Relaxed structures: P-3m1 PtSe2(0001) on Cmcm HfSi2(001)

7 cells of PtSe2(0001) on 3 of HfSi2(001), with [11-20] along [100]; the film is strained by −2.2% and −3.5% in the plane and +4.7% along its normal. The learned potential PET-MAD placed the film on the substrate, for up to three pairs of terminations. DFT then relaxed up to 6 Å on each side of the interface, with the rest of the substrate held and the rest of the film rigid, and the same atoms of each slab alone.

The strained slab of P-3m1 PtSe2(0001) alone (21 Pt and 42 Se atoms), relaxed in r2SCAN+rVV10:
63
Lattice="3.6495 0 0 -1.8248 21.813 0 0 0 26.88" pbc="T T F"
Se 1.828 2.729 6.519
Se 0.003 5.845 6.519
Se 1.828 8.961 6.519
Se 0.003 12.078 6.518
Se 1.828 15.193 6.519
Se 0.003 18.31 6.519
Se 1.828 21.426 6.519
Pt 1.828 0.641 7.885
Pt 0.003 3.757 7.885
Pt 1.828 6.873 7.885
Pt 0.003 9.99 7.885
Pt 1.828 13.105 7.885
Pt 0.003 16.221 7.885
Pt 1.828 19.339 7.885
Se 0.003 1.669 9.232
Se 1.828 4.785 9.232
Se 0.003 7.902 9.232
Se 1.828 11.018 9.232
Se 0.003 14.133 9.232
Se 1.828 17.25 9.231
Se 0.003 20.366 9.232
Se 1.826 2.682 12.072
Se 0.001 5.798 12.072
Se 1.826 8.914 12.072
Se 0.001 12.03 12.072
Se 1.826 15.147 12.072
Se 0.001 18.263 12.072
Se 1.826 21.379 12.072
Pt 1.825 0.594 13.442
Pt 0 3.71 13.442
Pt 1.825 6.826 13.442
Pt 0 9.943 13.442
Pt 1.825 13.059 13.442
Pt 0 16.175 13.442
Pt 1.825 19.291 13.442
Se 0.001 1.623 14.812
Se 1.826 4.739 14.812
Se 0.001 7.855 14.812
Se 1.826 10.971 14.812
Se 0.001 14.087 14.812
Se 1.826 17.203 14.812
Se 0.001 20.32 14.812
Se 1.83 2.635 17.608
Se 0.005 5.752 17.608
Se 1.83 8.868 17.608
Se 0.005 11.984 17.608
Se 1.83 15.1 17.608
Se 0.005 18.216 17.608
Se 1.83 21.332 17.608
Pt 1.83 0.545 18.959
Pt 0.005 3.661 18.959
Pt 1.83 6.778 18.959
Pt 0.005 9.894 18.959
Pt 1.83 13.01 18.959
Pt 0.005 16.126 18.959
Pt 1.83 19.242 18.959
Se 0.006 1.573 20.332
Se 1.831 4.689 20.332
Se 0.006 7.805 20.332
Se 1.831 10.921 20.332
Se 0.006 14.037 20.332
Se 1.831 17.153 20.332
Se 0.006 20.27 20.332
